Relaxed structures: Ir(001) on Al2O3(0001) (corundum structure)

The metal film is strained to fit the substrate, and the learned potential PET-MAD placed it. DFT then relaxed the substrate's upper half and the film's two nearest planes, with the rest of the film rigid.

The substrate's slab alone (48 Al and 72 O atoms), relaxed in r2SCAN+rVV10:
120
Lattice="0 8.2309 0 -14.2563 0 0 0 0 25.8959" pbc="T T F"
Al -9.506 2.741 5.5
Al -4.754 2.741 5.5
Al -0.002 2.741 5.5
Al -11.882 6.857 5.5
Al -7.13 6.857 5.5
Al -2.378 6.857 5.5
O -12.688 0.101 5.658
O -7.935 0.101 5.658
O -3.183 0.101 5.658
O -10.38 1.307 5.658
O -5.628 1.307 5.658
O -0.876 1.307 5.658
O -12.579 2.702 5.659
O -7.827 2.702 5.659
O -3.074 2.702 5.659
O -10.311 4.216 5.658
O -5.559 4.216 5.658
O -0.807 4.216 5.658
O -12.756 5.422 5.658
O -8.004 5.422 5.658
O -3.252 5.422 5.658
O -10.203 6.817 5.659
O -5.45 6.817 5.659
O -0.698 6.817 5.659
Al -11.882 4.114 6.536
Al -7.13 4.114 6.536
Al -2.378 4.114 6.536
Al -9.506 8.229 6.536
Al -4.754 8.229 6.536
Al -0.002 8.229 6.536
Al -11.882 1.37 6.803
Al -7.13 1.37 6.803
Al -2.377 1.37 6.803
Al -9.506 5.486 6.803
Al -4.754 5.486 6.803
Al -0.002 5.486 6.803
O -13.522 1.281 7.804
O -8.769 1.281 7.804
O -4.017 1.281 7.804
O -11.139 2.836 7.804
O -6.387 2.836 7.804
O -1.635 2.836 7.804
O -13.359 4.111 7.804
O -8.607 4.111 7.804
O -3.855 4.111 7.804
O -11.146 5.396 7.804
O -6.393 5.396 7.804
O -1.641 5.396 7.804
O -13.515 6.952 7.804
O -8.763 6.952 7.804
O -4.011 6.952 7.804
O -10.983 8.226 7.804
O -6.231 8.226 7.804
O -1.479 8.226 7.804
Al -9.504 2.744 8.661
Al -4.752 2.744 8.661
Al 0 2.744 8.661
Al -11.88 6.859 8.661
Al -7.128 6.859 8.661
Al -2.376 6.859 8.661
Al -9.505 -0.001 9.115
Al -4.753 -0.001 9.115
Al 0 -0.001 9.115
Al -11.881 4.115 9.115
Al -7.129 4.115 9.115
Al -2.376 4.115 9.115
O -10.239 1.46 9.988
O -5.487 1.46 9.988
O -0.735 1.46 9.988
O -12.778 2.749 9.988
O -8.026 2.749 9.988
O -3.274 2.749 9.988
O -10.249 4.021 9.988
O -5.497 4.021 9.988
O -0.745 4.021 9.988
O -12.615 5.575 9.988
O -7.863 5.575 9.988
O -3.111 5.575 9.988
O -10.402 6.864 9.988
O -5.65 6.864 9.988
O -0.898 6.864 9.988
O -12.625 8.136 9.988
O -7.873 8.136 9.988
O -3.121 8.136 9.988
Al -11.881 1.371 10.989
Al -7.129 1.371 10.989
Al -2.377 1.371 10.989
Al -9.505 5.486 10.989
Al -4.753 5.486 10.989
Al -0.001 5.486 10.989
Al -9.505 2.743 11.26
Al -4.753 2.743 11.26
Al -0.001 2.743 11.26
Al -11.881 6.858 11.26
Al -7.129 6.858 11.26
Al -2.377 6.858 11.26
O -11.186 0.039 12.133
O -6.434 0.039 12.133
O -1.681 0.039 12.133
O -13.382 1.434 12.133
O -8.63 1.434 12.133
O -3.878 1.434 12.133
O -11.076 2.639 12.133
O -6.324 2.639 12.133
O -1.572 2.639 12.133
O -13.562 4.155 12.133
O -8.81 4.155 12.133
O -4.057 4.155 12.133
O -11.006 5.549 12.133
O -6.254 5.549 12.133
O -1.502 5.549 12.133
O -13.452 6.754 12.133
O -8.7 6.754 12.133
O -3.948 6.754 12.133
Al -11.881 4.114 12.281
Al -7.129 4.114 12.281
Al -2.377 4.114 12.281
Al -9.505 8.23 12.281
Al -4.753 8.23 12.281
Al -0.001 8.23 12.281

The strained film alone (60 Ir atoms), relaxed in r2SCAN+rVV10:
60
Lattice="0 8.2309 0 -14.2563 0 0 0 0 25.8959" pbc="T T F"
Ir -12.674 1.55 14.794
Ir -9.823 1.55 14.794
Ir -6.971 1.55 14.794
Ir -4.12 1.55 14.794
Ir -1.269 1.55 14.794
Ir -12.674 4.294 14.794
Ir -9.823 4.294 14.794
Ir -6.971 4.294 14.794
Ir -4.12 4.294 14.794
Ir -1.269 4.294 14.794
Ir -12.674 7.037 14.794
Ir -9.823 7.037 14.794
Ir -6.971 7.037 14.794
Ir -4.12 7.037 14.794
Ir -1.269 7.037 14.794
Ir -14.099 0.178 16.545
Ir -11.248 0.178 16.545
Ir -8.396 0.178 16.545
Ir -5.545 0.178 16.545
Ir -2.694 0.178 16.545
Ir -14.099 2.922 16.545
Ir -11.248 2.922 16.545
Ir -8.396 2.922 16.545
Ir -5.545 2.922 16.545
Ir -2.694 2.922 16.545
Ir -14.099 5.665 16.545
Ir -11.248 5.665 16.545
Ir -8.396 5.665 16.545
Ir -5.545 5.665 16.545
Ir -2.694 5.665 16.545
Ir -12.673 1.551 18.427
Ir -9.822 1.551 18.427
Ir -6.97 1.551 18.427
Ir -4.119 1.551 18.427
Ir -1.268 1.551 18.427
Ir -12.673 4.295 18.427
Ir -9.822 4.295 18.427
Ir -6.97 4.295 18.427
Ir -4.119 4.295 18.427
Ir -1.268 4.295 18.427
Ir -12.673 7.038 18.427
Ir -9.822 7.038 18.427
Ir -6.97 7.038 18.427
Ir -4.119 7.038 18.427
Ir -1.268 7.038 18.427
Ir -14.098 0.179 20.345
Ir -11.247 0.179 20.345
Ir -8.396 0.179 20.345
Ir -5.545 0.179 20.345
Ir -2.693 0.179 20.345
Ir -14.098 2.923 20.345
Ir -11.247 2.923 20.345
Ir -8.396 2.923 20.345
Ir -5.545 2.923 20.345
Ir -2.693 2.923 20.345
Ir -14.098 5.667 20.345
Ir -11.247 5.667 20.345
Ir -8.396 5.667 20.345
Ir -5.545 5.667 20.345
Ir -2.693 5.667 20.345
